Relaxed crystal structures

LaI2Br (Cmcm), relaxed in r2SCAN+rVV10:
{"group": "Cmcm", "cell": {"a": 4.338, "b": 13.743, "c": 9.978}, "sites": [["La", "4c", 0, 0.24, 0.25], ["I", "8f", 0, 0.1388, 0.5635], ["Br", "4c", 0, 0.5931, 0.25]]}

Cs2NaLaBr6 (I4/m), relaxed in r2SCAN+rVV10:
{"group": "I4/m", "cell": {"a": 7.989, "c": 11.698}, "sites": [["La", "2a", 0, 0, 0], ["Na", "2b", 0, 0, 0.5], ["Cs", "4d", 0, 0.5, 0.25], ["Br", "4e", 0, 0, 0.2503], ["Br", "8h", 0.304, 0.2008, 0]]}

Ra2LaI4Br3 (P21), relaxed in r2SCAN+rVV10:
{"group": "P2_1", "cell": {"a": 11.701, "b": 6.94, "c": 11.625, "beta": 123.13}, "sites": [["La", "2a", 0.2117, 0, 0.363], ["Ra", "2a", 0.1929, 0.0063, 0.8078], ["Ra", "2a", 0.6193, -0.0014, 0.8419], ["Br", "2a", 0.2558, 0.9527, 0.1309], ["Br", "2a", 0.9026, 0.9717, 0.1552], ["Br", "2a", 0.464, 0.7017, 0.9389], ["I", "2a", 0.8757, 0.9322, 0.7741], ["I", "2a", 0.3155, 0.251, 0.6319], ["I", "2a", 0.462, 0.7124, 0.5403], ["I", "2a", 0.1009, 0.7419, 0.5101]]}

Cs3LaI4Br2 (P21/c), relaxed in r2SCAN+rVV10:
{"group": "P2_1/n", "cell": {"a": 8.535, "b": 9.425, "c": 12.509, "beta": 96.3}, "sites": [["La", "2a", 0, 0, 0], ["Cs", "2d", 0, 0, 0.5], ["Cs", "4e", 0.5558, 0.907, 0.2269], ["I", "4e", 0.1528, 0.0608, 0.2372], ["I", "4e", 0.1371, 0.2908, 0.9242], ["Br", "4e", 0.7151, 0.1585, 0.0456]]}

Cs3LaI4Br2 (P42/m), relaxed in r2SCAN+rVV10:
{"group": "P4_2/m", "cell": {"a": 10.26, "c": 8.762}, "sites": [["La", "2d", 0.5, 0, 0], ["Cs", "2a", 0, 0, 0], ["Cs", "4j", 0.2434, 0.5845, 0], ["Br", "4j", 0.4288, 0.2765, 0], ["I", "8k", 0.2972, 0.9261, 0.2574]]}

Cs3LaI4Br2 (P-4), relaxed in r2SCAN+rVV10:
{"group": "P-4", "cell": {"a": 10.374, "c": 8.413}, "sites": [["La", "2g", 0.5, 0, 0.7704], ["Cs", "2e", 0, 0, 0.7629], ["Cs", "4h", 0.227, 0.5967, 0.7502], ["I", "4h", 0.4237, 0.293, 0.7724], ["Br", "4h", 0.2989, 0.9459, 0.005], ["I", "4h", 0.2972, 0.928, 0.4998]]}

Cs2LaI3Br2 (Cmcm), relaxed in r2SCAN:
{"group": "Cmcm", "cell": {"a": 4.555, "b": 15.403, "c": 19.737}, "sites": [["La", "4c", 0, 0.8386, 0.25], ["I", "4c", 0, 0.4911, 0.25], ["Br", "8f", 0, 0.2449, 0.3343], ["I", "8f", 0, 0.9124, 0.4126], ["Cs", "8f", 0, 0.6124, 0.43]]}

Cs3LaI4Br2 (P-4), relaxed in r2SCAN:
{"group": "P-4", "cell": {"a": 10.531, "c": 8.574}, "sites": [["La", "2g", 0.5, 0, 0.772], ["Cs", "2e", 0, 0, 0.7622], ["Cs", "4h", 0.2274, 0.5906, 0.7483], ["I", "4h", 0.428, 0.2906, 0.774], ["Br", "4h", 0.301, 0.9528, 0.0043], ["I", "4h", 0.2984, 0.9317, 0.5045]]}
